Relaxed structures from a DFT study of aniline adsorbed on 4H-SiC(0001), with one H on each top Si atom

They can include metastable forms and reference structures, such as a clean host or a free molecule. Learned potentials proposed many of the starting structures, and made any amorphous part.

A slab (C54H31NSi48), relaxed in r2SCAN+rVV10 with the first 36 atoms held:
134
Lattice="10.6518 0 0 -5.3259 9.2248 0 0 0 32" pbc="T T F"
H 0 0 5
H 5.326 0 5
H 2.663 1.537 5
H 7.989 1.537 5
H 0 3.075 5
H 5.326 3.075 5
H -2.663 4.612 5
H 2.663 4.612 5
H 0 6.15 5
H 5.326 6.15 5
H -2.663 7.687 5
H 2.663 7.687 5
C 0 0 6.098
C 5.326 0 6.098
C 2.663 1.537 6.098
C 7.989 1.537 6.098
C 0 3.075 6.098
C 5.326 3.075 6.098
C -2.663 4.612 6.098
C 2.663 4.612 6.098
C 0 6.15 6.098
C 5.326 6.15 6.098
C -2.663 7.687 6.098
C 2.663 7.687 6.098
Si 3.551 0 6.729
Si 8.877 0 6.729
Si 0.888 1.537 6.729
Si 6.213 1.537 6.729
Si -1.775 3.075 6.729
Si 3.551 3.075 6.729
Si 0.888 4.612 6.729
Si 6.213 4.612 6.729
Si -1.775 6.15 6.729
Si 3.551 6.15 6.729
Si -4.438 7.687 6.729
Si 0.888 7.687 6.729
C 3.551 0 8.617
C 8.877 0 8.617
C 0.888 1.537 8.617
C 6.214 1.537 8.617
C -1.775 3.075 8.617
C 3.551 3.075 8.617
C 0.888 4.612 8.617
C 6.214 4.612 8.617
C -1.775 6.15 8.617
C 3.551 6.15 8.617
C -4.438 7.687 8.617
C 0.888 7.687 8.617
Si 0 0 9.246
Si 5.326 0 9.246
Si 2.663 1.537 9.246
Si 7.989 1.538 9.246
Si 0 3.075 9.246
Si 5.326 3.075 9.246
Si -2.663 4.612 9.246
Si 2.664 4.612 9.246
Si 0 6.15 9.246
Si 5.326 6.15 9.246
Si -2.663 7.687 9.246
Si 2.663 7.687 9.246
C 0 0 11.129
C 5.326 0 11.13
C 2.664 1.537 11.129
C 7.989 1.537 11.129
C 0 3.075 11.129
C 5.326 3.075 11.13
C -2.663 4.612 11.13
C 2.664 4.612 11.129
C 0 6.15 11.129
C 5.326 6.15 11.13
C -2.663 7.687 11.129
C 2.664 7.687 11.129
Si 1.776 0 11.764
Si 7.101 0 11.764
Si -0.888 1.537 11.763
Si 4.439 1.538 11.764
Si 1.776 3.075 11.762
Si 7.102 3.075 11.766
Si -0.888 4.612 11.764
Si 4.439 4.612 11.765
Si -3.55 6.15 11.766
Si 1.776 6.15 11.762
Si -0.888 7.687 11.764
Si 4.439 7.687 11.764
C 1.775 0 13.656
C 7.101 -0.001 13.656
C -0.888 1.537 13.655
C 4.439 1.537 13.658
C 1.776 3.075 13.655
C 7.102 3.075 13.657
C -0.886 4.612 13.655
C 4.439 4.612 13.658
C 1.777 6.15 13.654
C -3.55 6.15 13.657
C -0.887 7.687 13.656
C 4.439 7.688 13.657
Si 0 0.001 14.271
Si 2.663 1.537 14.27
Si 7.989 1.538 14.275
Si -0.001 3.074 14.268
Si 5.328 3.075 14.276
Si -2.662 4.613 14.283
Si 2.664 4.612 14.268
Si 0.001 6.149 14.27
Si 5.328 6.15 14.276
Si -2.663 7.687 14.275
Si 2.663 7.687 14.27
Si 0 9.224 14.272
H 0.001 0.003 15.763
H 2.66 1.54 15.763
H 7.99 1.531 15.764
H 0.002 3.066 15.758
H 5.324 3.073 15.767
H -2.659 4.614 15.765
H 2.66 4.613 15.762
H 0.007 6.154 15.759
H 5.324 6.153 15.766
H -2.662 7.695 15.764
H 2.66 7.684 15.763
H 0.001 9.222 15.764
H 0.797 3.653 17.933
H 0.881 5.323 17.914
C -0.985 4.582 18.249
H -1.266 2.449 18.258
H 6.928 2.575 18.335
C -1.76 3.415 18.271
C 7.508 3.491 18.319
N 0.399 4.514 18.272
C 6.862 4.723 18.34
C -1.639 5.821 18.266
C -3.024 5.884 18.314
H -1.051 6.733 18.25
H -3.51 6.853 18.326
H 5.781 4.777 18.377

A slab (C54H31NSi48), relaxed in r2SCAN+rVV10 with the first 36 atoms held:
134
Lattice="10.6518 0 0 -5.3259 9.2248 0 0 0 32" pbc="T T F"
H 0 0 5
H 5.326 0 5
H 2.663 1.537 5
H 7.989 1.537 5
H 0 3.075 5
H 5.326 3.075 5
H -2.663 4.612 5
H 2.663 4.612 5
H 0 6.15 5
H 5.326 6.15 5
H -2.663 7.687 5
H 2.663 7.687 5
C 0 0 6.098
C 5.326 0 6.098
C 2.663 1.537 6.098
C 7.989 1.537 6.098
C 0 3.075 6.098
C 5.326 3.075 6.098
C -2.663 4.612 6.098
C 2.663 4.612 6.098
C 0 6.15 6.098
C 5.326 6.15 6.098
C -2.663 7.687 6.098
C 2.663 7.687 6.098
Si 3.551 0 6.729
Si 8.877 0 6.729
Si 0.888 1.537 6.729
Si 6.213 1.537 6.729
Si -1.775 3.075 6.729
Si 3.551 3.075 6.729
Si 0.888 4.612 6.729
Si 6.213 4.612 6.729
Si -1.775 6.15 6.729
Si 3.551 6.15 6.729
Si -4.438 7.687 6.729
Si 0.888 7.687 6.729
C 3.551 -0.001 8.617
C 8.877 -0.001 8.617
C 0.888 1.537 8.617
C 6.214 1.537 8.617
C -1.775 3.074 8.617
C 3.551 3.074 8.617
C 0.888 4.612 8.617
C 6.214 4.612 8.617
C -1.775 6.149 8.617
C 3.551 6.149 8.617
C -4.438 7.687 8.617
C 0.888 7.687 8.617
Si 0.001 -0.001 9.246
Si 5.326 -0.001 9.246
Si 2.663 1.537 9.246
Si 7.989 1.537 9.245
Si 0.001 3.074 9.246
Si 5.326 3.074 9.246
Si -2.663 4.612 9.245
Si 2.663 4.612 9.245
Si 0 6.149 9.246
Si 5.326 6.149 9.246
Si -2.663 7.687 9.246
Si 2.664 7.687 9.246
C 5.327 -0.001 11.129
C 2.664 1.536 11.13
C 7.99 1.536 11.129
C 0.001 3.074 11.129
C 5.326 3.074 11.129
C -2.662 4.611 11.129
C 2.664 4.611 11.129
C 0.001 6.149 11.129
C 5.326 6.149 11.129
C -2.663 7.686 11.129
C 2.664 7.686 11.129
C -5.325 9.224 11.13
Si -0.887 1.536 11.764
Si 4.439 1.536 11.765
Si 1.776 3.073 11.763
Si 7.102 3.074 11.762
Si -0.887 4.612 11.763
Si 4.439 4.611 11.764
Si -3.55 6.149 11.764
Si 1.776 6.149 11.762
Si -0.887 7.687 11.764
Si 4.439 7.686 11.765
Si -3.55 9.223 11.766
Si 1.776 9.224 11.764
C -0.887 1.536 13.657
C 4.439 1.536 13.658
C 1.776 3.073 13.657
C 7.101 3.073 13.654
C -0.887 4.612 13.656
C 4.439 4.61 13.656
C -3.55 6.148 13.655
C 1.777 6.149 13.654
C -0.886 7.686 13.655
C 4.44 7.686 13.657
C -3.55 9.223 13.657
C 1.777 9.223 13.657
Si 2.663 1.534 14.276
Si 7.99 1.537 14.27
Si 0.001 3.074 14.268
Si 5.327 3.073 14.271
Si 2.663 4.611 14.27
Si 7.988 4.611 14.269
Si 5.328 6.148 14.275
Si 0.002 6.151 14.268
Si -2.662 7.684 14.283
Si 2.664 7.686 14.271
Si -5.323 9.223 14.276
Si 0 9.222 14.275
H -0.001 0.001 15.766
H 2.662 1.538 15.766
H 7.99 1.541 15.762
H 0.001 3.073 15.762
H 5.33 3.075 15.763
H 2.659 4.613 15.762
H 7.985 4.601 15.758
H 5.324 6.143 15.764
H 0.011 6.15 15.758
H -2.659 7.679 15.765
H 2.661 7.683 15.763
H 0.005 9.223 15.765
H -1.524 4.194 17.889
H -0.105 5.081 17.898
N -1.049 5.008 18.245
H 6.958 5.194 18.237
C -1.783 6.183 18.239
C -3.183 6.151 18.263
C -3.912 7.329 18.331
H 5.657 7.281 18.35
C -1.141 7.427 18.272
H -0.056 7.468 18.253
C -1.88 8.599 18.34
H 1.482 0.255 18.423
H 3.963 0.326 18.366
C -3.271 8.563 18.371

A slab (C54H31NSi48), relaxed in r2SCAN+rVV10 with the first 36 atoms held:
134
Lattice="10.6518 0 0 -5.3259 9.2248 0 0 0 32" pbc="T T F"
H 0 0 5
H 5.326 0 5
H 2.663 1.537 5
H 7.989 1.537 5
H 0 3.075 5
H 5.326 3.075 5
H -2.663 4.612 5
H 2.663 4.612 5
H 0 6.15 5
H 5.326 6.15 5
H -2.663 7.687 5
H 2.663 7.687 5
C 0 0 6.098
C 5.326 0 6.098
C 2.663 1.537 6.098
C 7.989 1.537 6.098
C 0 3.075 6.098
C 5.326 3.075 6.098
C -2.663 4.612 6.098
C 2.663 4.612 6.098
C 0 6.15 6.098
C 5.326 6.15 6.098
C -2.663 7.687 6.098
C 2.663 7.687 6.098
Si 3.551 0 6.729
Si 8.877 0 6.729
Si 0.888 1.537 6.729
Si 6.213 1.537 6.729
Si -1.775 3.075 6.729
Si 3.551 3.075 6.729
Si 0.888 4.612 6.729
Si 6.213 4.612 6.729
Si -1.775 6.15 6.729
Si 3.551 6.15 6.729
Si -4.438 7.687 6.729
Si 0.888 7.687 6.729
C 3.551 0 8.617
C 8.877 0 8.617
C 0.888 1.537 8.617
C 6.214 1.537 8.617
C -1.775 3.075 8.617
C 3.551 3.075 8.617
C 0.888 4.612 8.617
C 6.214 4.612 8.617
C -1.775 6.149 8.617
C 3.551 6.15 8.617
C -4.438 7.687 8.617
C 0.888 7.687 8.617
Si 0 -0.001 9.246
Si 5.326 0 9.246
Si 2.663 1.537 9.246
Si 7.989 1.537 9.246
Si 0 3.074 9.246
Si 5.326 3.074 9.246
Si -2.663 4.612 9.246
Si 2.663 4.612 9.245
Si 0 6.149 9.246
Si 5.326 6.149 9.246
Si -2.663 7.687 9.246
Si 2.663 7.687 9.246
C 5.326 -0.001 11.13
C 2.664 1.537 11.129
C 7.989 1.537 11.129
C 0 3.074 11.129
C 5.326 3.074 11.129
C -2.663 4.612 11.129
C 2.663 4.612 11.129
C 0 6.149 11.13
C 5.326 6.149 11.129
C -2.663 7.687 11.129
C 2.663 7.687 11.13
C -5.326 9.224 11.129
Si 1.776 -0.001 11.764
Si 7.101 -0.001 11.766
Si -0.888 1.536 11.764
Si 4.439 1.537 11.765
Si 1.776 3.074 11.762
Si 7.101 3.074 11.764
Si -0.888 4.611 11.763
Si 4.439 4.612 11.764
Si -3.551 6.149 11.762
Si 1.776 6.149 11.763
Si -0.887 7.687 11.764
Si 4.438 7.687 11.764
C 7.101 -0.001 13.657
C -0.887 1.536 13.654
C 4.439 1.536 13.657
C 1.776 3.074 13.654
C 7.101 3.074 13.655
C -0.888 4.611 13.657
C 4.438 4.612 13.656
C -3.551 6.15 13.655
C 1.775 6.149 13.656
C -0.887 7.686 13.656
C 4.438 7.687 13.657
C -3.55 9.224 13.656
Si 0 0 14.274
Si 5.328 -0.001 14.276
Si 2.664 1.536 14.271
Si 7.99 1.537 14.282
Si 0.001 3.071 14.268
Si 5.327 3.075 14.274
Si 2.663 4.611 14.27
Si 7.987 4.611 14.269
Si 0 6.149 14.269
Si 5.326 6.149 14.271
Si -2.663 7.686 14.27
Si 2.662 7.688 14.276
H 2.661 1.539 15.763
H 7.993 1.542 15.764
H 0.009 3.071 15.758
H 5.322 3.079 15.764
H 2.659 4.61 15.762
H 7.984 4.619 15.759
H 0 6.148 15.763
H 5.329 6.148 15.763
H -2.662 7.683 15.762
H 2.661 7.681 15.765
H -5.32 9.223 15.764
H -0.003 9.22 15.766
H -0.197 4.026 17.939
H -1.635 4.882 17.932
H -0.1 1.635 18.246
C 8.799 2.882 18.243
H 6.867 3.831 18.244
C 7.361 0.47 18.307
C 8.752 0.464 18.29
H 5.61 1.715 18.297
C 6.694 1.69 18.289
C 9.467 1.652 18.256
C 7.398 2.884 18.255
N -1.145 4.073 18.28
H 3.964 8.747 18.299
H 1.481 8.764 18.333

A slab (C54H31NSi48), relaxed in r2SCAN+rVV10 with the first 36 atoms held:
134
Lattice="10.6518 0 0 -5.3259 9.2248 0 0 0 32" pbc="T T F"
H 0 0 5
H 5.326 0 5
H 2.663 1.537 5
H 7.989 1.537 5
H 0 3.075 5
H 5.326 3.075 5
H -2.663 4.612 5
H 2.663 4.612 5
H 0 6.15 5
H 5.326 6.15 5
H -2.663 7.687 5
H 2.663 7.687 5
C 0 0 6.098
C 5.326 0 6.098
C 2.663 1.537 6.098
C 7.989 1.537 6.098
C 0 3.075 6.098
C 5.326 3.075 6.098
C -2.663 4.612 6.098
C 2.663 4.612 6.098
C 0 6.15 6.098
C 5.326 6.15 6.098
C -2.663 7.687 6.098
C 2.663 7.687 6.098
Si 3.551 0 6.729
Si 8.877 0 6.729
Si 0.888 1.537 6.729
Si 6.213 1.537 6.729
Si -1.775 3.075 6.729
Si 3.551 3.075 6.729
Si 0.888 4.612 6.729
Si 6.213 4.612 6.729
Si -1.775 6.15 6.729
Si 3.551 6.15 6.729
Si -4.438 7.687 6.729
Si 0.888 7.687 6.729
C 3.551 -0.001 8.617
C 8.877 0 8.617
C 0.888 1.537 8.617
C 6.213 1.537 8.617
C -1.775 3.075 8.617
C 3.551 3.075 8.617
C 0.888 4.612 8.617
C 6.214 4.612 8.617
C -1.775 6.149 8.617
C 3.551 6.149 8.617
C -4.438 7.687 8.617
C 0.888 7.687 8.617
Si 0 0 9.246
Si 5.326 -0.001 9.246
Si 2.663 1.537 9.246
Si 7.989 1.537 9.246
Si 0 3.074 9.246
Si 5.326 3.074 9.246
Si -2.663 4.612 9.246
Si 2.663 4.612 9.246
Si 0 6.149 9.246
Si 5.326 6.149 9.246
Si -2.663 7.687 9.247
Si 2.663 7.687 9.246
C 0 0 11.129
C 5.326 -0.001 11.13
C 2.663 1.537 11.13
C 7.989 1.537 11.129
C 0 3.074 11.129
C 5.326 3.074 11.13
C -2.663 4.612 11.129
C 2.663 4.612 11.129
C 0 6.149 11.129
C 5.326 6.149 11.129
C -2.663 7.686 11.13
C 2.663 7.687 11.129
Si 1.775 -0.001 11.765
Si 7.101 -0.001 11.764
Si -0.888 1.537 11.763
Si 4.438 1.536 11.764
Si 1.776 3.074 11.764
Si 7.101 3.074 11.764
Si -0.887 4.612 11.763
Si 4.439 4.612 11.764
Si -3.551 6.149 11.765
Si 1.776 6.149 11.763
Si -0.888 7.686 11.765
Si 4.439 7.687 11.763
C 1.775 -0.001 13.656
C 7.101 -0.001 13.657
C -0.888 1.537 13.656
C 4.438 1.536 13.657
C 1.775 3.074 13.657
C 7.101 3.074 13.656
C -0.887 4.612 13.654
C 4.438 4.611 13.657
C 1.776 6.149 13.656
C 7.101 6.148 13.656
C -0.887 7.686 13.656
C 4.438 7.687 13.654
Si 0 -0.001 14.272
Si 2.663 1.535 14.274
Si 7.989 1.538 14.27
Si -0.001 3.075 14.269
Si 5.326 3.073 14.273
Si -2.662 4.612 14.274
Si 2.664 4.612 14.27
Si 0 6.149 14.272
Si 5.326 6.15 14.274
Si -2.664 7.685 14.28
Si 2.664 7.686 14.269
Si -0.001 9.223 14.274
H 5.328 -0.001 15.765
H 10.646 0.002 15.762
H 2.662 1.539 15.765
H 7.989 1.538 15.763
H -0.002 3.076 15.762
H 5.324 3.07 15.764
H -2.653 4.604 15.761
H 2.664 4.613 15.763
H 0.006 6.144 15.762
H 5.315 6.154 15.762
H -2.664 7.685 15.762
H 2.665 7.685 15.762
N 6.459 5.012 18.117
H -1.558 5.284 18.223
C -3.503 6.207 18.236
H 5.378 7.43 18.235
H 1.285 0.332 18.347
C -2.103 6.223 18.26
C -4.189 7.427 18.266
C -1.415 7.425 18.322
H -0.331 7.415 18.335
C -3.49 8.623 18.329
H 3.767 0.348 18.398
H 6.951 4.181 18.4
H 5.495 5.022 18.406
C -2.1 8.636 18.358
